Relaxed surfaces of WO3 (P4/ncc)

Miller indices refer to the conventional cell with roughly a = 5.3 Å, c = 7.8 Å. A slab's termination, or an adsorbate's site, needn't be the most stable one. Unless it was free, the lattice is the bulk crystal's, which may come from another functional.

A (001) slab (24 O and 8 W atoms), relaxed in r2SCAN+U:
32
Lattice="5.2271 0 0 0 5.2271 0 0 0 30.6663" pbc="T T F"
O 3.92 3.92 7.208
W 3.92 3.92 8.891
O 5.093 0.183 9.208
O 2.748 2.431 9.208
O 0.183 2.748 9.208
O 2.431 5.093 9.208
W 1.307 1.307 9.659
O 3.92 3.92 11.284
O 1.307 1.307 11.382
W 3.92 3.92 13.018
O 2.827 0.216 13.329
O 5.014 2.398 13.329
O 2.398 2.827 13.329
O 0.216 5.014 13.329
W 1.307 1.307 13.643
O 3.92 3.92 15.29
O 1.307 1.307 15.376
W 3.92 3.92 17.024
O 5.011 0.213 17.338
O 2.829 2.4 17.338
O 0.213 2.829 17.338
O 2.4 5.011 17.338
W 1.307 1.307 17.648
O 3.92 3.92 19.285
O 1.307 1.307 19.383
W 3.92 3.92 21.007
O 2.796 0.134 21.458
O 5.044 2.479 21.458
O 2.479 2.796 21.458
O 0.134 5.044 21.458
W 1.307 1.307 21.775
O 1.307 1.307 23.459

A (001) slab (24 O and 8 W atoms), relaxed in r2SCAN+U with the first 16 atoms held:
32
Lattice="5.2271 0 0 0 5.2271 0 0 0 28.9233" pbc="T T F"
W 3.92 3.92 11.332
O 4.996 0.231 11.609
O 2.845 2.383 11.609
O 0.231 2.845 11.609
O 2.383 4.996 11.609
W 1.307 1.307 11.886
O 1.307 1.307 13.629
O 3.92 3.92 13.551
W 3.92 3.92 15.294
O 2.845 0.231 15.571
O 4.996 2.383 15.571
O 2.383 2.845 15.571
O 0.231 4.996 15.571
W 1.307 1.307 15.848
O 3.92 3.92 17.513
O 1.307 1.307 17.591
O 2.724 0.111 7.241
O 5.117 2.502 7.241
O 2.502 2.724 7.241
O 0.111 5.117 7.241
W 3.92 3.92 7.627
W 1.307 1.307 7.728
O 1.307 1.307 9.449
O 3.92 3.92 9.424
W 3.92 3.92 19.346
O 4.977 0.268 19.546
O 2.863 2.346 19.546
O 0.268 2.863 19.546
O 2.346 4.977 19.546
W 1.307 1.307 19.933
O 3.92 3.92 21.252
O 1.307 1.307 21.621

A (100) slab (24 O and 8 W atoms), relaxed in r2SCAN+U with the first 12 atoms held:
32
Lattice="5.2271 0 0 0 7.9243 0 0 0 25.1942" pbc="T T F"
O 2.383 1.981 11.059
O 0.231 5.943 11.059
O 4.996 1.981 11.521
O 2.845 5.943 11.521
O 1.307 0.039 12.597
W 1.307 2.258 12.597
O 1.307 4.001 12.597
W 1.307 6.22 12.597
O 2.845 1.981 13.673
O 4.996 5.943 13.673
O 0.231 1.981 14.135
O 2.383 5.943 14.135
O 1.305 7.753 6.574
W 1.283 7.789 8.255
O 2.692 1.131 8.607
O 5.083 6.557 8.626
O 0.131 1.3 8.829
O 2.461 6.43 8.91
O 3.916 4.043 9.667
W 3.899 1.56 10.02
W 3.929 5.782 9.957
O 3.92 7.85 10.532
O 3.92 3.888 14.662
W 3.929 1.82 15.237
W 3.899 5.522 15.174
O 3.916 0.081 15.527
O 2.461 2.468 16.284
O 0.131 5.262 16.365
O 5.083 2.595 16.568
O 2.692 5.093 16.587
W 1.283 3.827 16.939
O 1.305 3.791 18.62

A (110) slab (36 O and 12 W atoms), relaxed in r2SCAN+U:
48
Lattice="7.3922 0 0 0 7.9243 0 0 0 25.8283" pbc="T T F"
O 7.341 5.798 7.041
O 3.747 6.089 7.041
O 5.544 1.981 8.728
W 7.385 5.654 8.722
W 3.703 6.232 8.722
O 1.848 1.981 8.771
O 3.697 0.12 8.933
O 7.39 0.05 8.862
O 7.391 3.843 8.933
O 3.698 3.912 8.862
O 1.848 5.943 9.01
O 5.544 5.943 9.1
W 7.387 1.78 9.214
W 3.702 2.182 9.214
O 7.359 1.839 10.94
O 3.729 2.124 10.94
O 3.653 5.809 10.971
O 0.043 6.077 10.971
W 3.69 5.684 12.705
W 0.006 6.202 12.705
O 1.848 1.981 12.79
O 0.002 3.987 12.844
O 3.695 7.9 12.844
O 5.544 1.981 12.868
O 0.002 0.024 12.984
O 3.695 3.938 12.984
O 1.848 5.943 13.038
O 5.544 5.943 12.96
W 3.69 1.722 13.123
W 0.006 2.24 13.123
O 3.653 1.847 14.857
O 0.043 2.115 14.857
O 7.359 5.801 14.888
O 3.729 6.086 14.888
W 7.387 5.742 16.615
W 3.702 6.144 16.615
O 5.544 1.981 16.728
O 1.848 1.981 16.818
O 3.697 4.082 16.895
O 7.391 7.805 16.895
O 7.39 4.012 16.966
O 3.698 7.874 16.966
W 7.385 1.692 17.107
W 3.703 2.27 17.107
O 1.848 5.943 17.057
O 5.544 5.943 17.1
O 7.341 1.836 18.787
O 3.747 2.126 18.787

A (102) slab (48 O and 16 W atoms), relaxed in r2SCAN+U:
64
Lattice="5.2271 0 0 0 13.1181 0 0 0 27.0911" pbc="T T F"
O 1.053 0.907 7.081
O 1.56 7.466 7.081
O 3.569 3.245 8.221
O 4.272 9.804 8.221
O 4.894 5.711 8.385
O 2.946 12.27 8.385
W 1.469 0.213 8.572
W 1.145 6.772 8.572
O 2.458 5.673 9.132
O 0.155 12.232 9.132
W 3.917 4.363 9.439
W 3.923 10.922 9.439
O 1.691 1.485 9.799
O 0.922 8.044 9.799
O 0.248 3.69 10.138
O 2.365 10.249 10.138
O 2.825 3.669 10.811
O 5.016 10.228 10.811
O 4.306 5.911 11.174
O 3.534 12.47 11.174
W 1.328 2.721 11.468
W 1.286 9.28 11.468
O 5.004 1.59 11.688
O 2.837 8.149 11.688
O 2.404 1.544 12.377
O 0.21 8.103 12.377
W 3.943 0.328 12.554
W 3.897 6.887 12.554
O 0.945 3.796 12.801
O 1.668 10.355 12.801
O 2.454 5.964 13.226
O 0.16 12.523 13.226
O 5.067 6.003 13.865
O 2.774 12.562 13.865
O 4.282 1.612 14.29
O 3.559 8.171 14.29
W 1.284 5.08 14.537
W 1.33 11.639 14.537
O 2.823 3.864 14.714
O 5.017 10.423 14.714
O 0.223 3.818 15.403
O 2.39 10.377 15.403
W 3.899 2.687 15.623
W 3.941 9.246 15.623
O 1.693 6.056 15.917
O 0.921 12.615 15.917
O 2.402 1.739 16.28
O 0.211 8.299 16.28
O 4.979 1.718 16.953
O 2.862 8.277 16.953
O 3.536 3.923 17.292
O 4.305 10.482 17.292
W 1.31 1.046 17.652
W 1.304 7.605 17.652
O 5.072 6.294 17.959
O 2.769 12.853 17.959
W 3.758 5.195 18.519
W 4.082 11.754 18.519
O 2.281 6.257 18.706
O 0.333 12.816 18.706
O 1.658 2.163 18.871
O 0.955 8.722 18.871
O 4.174 4.501 20.01
O 3.667 11.06 20.01
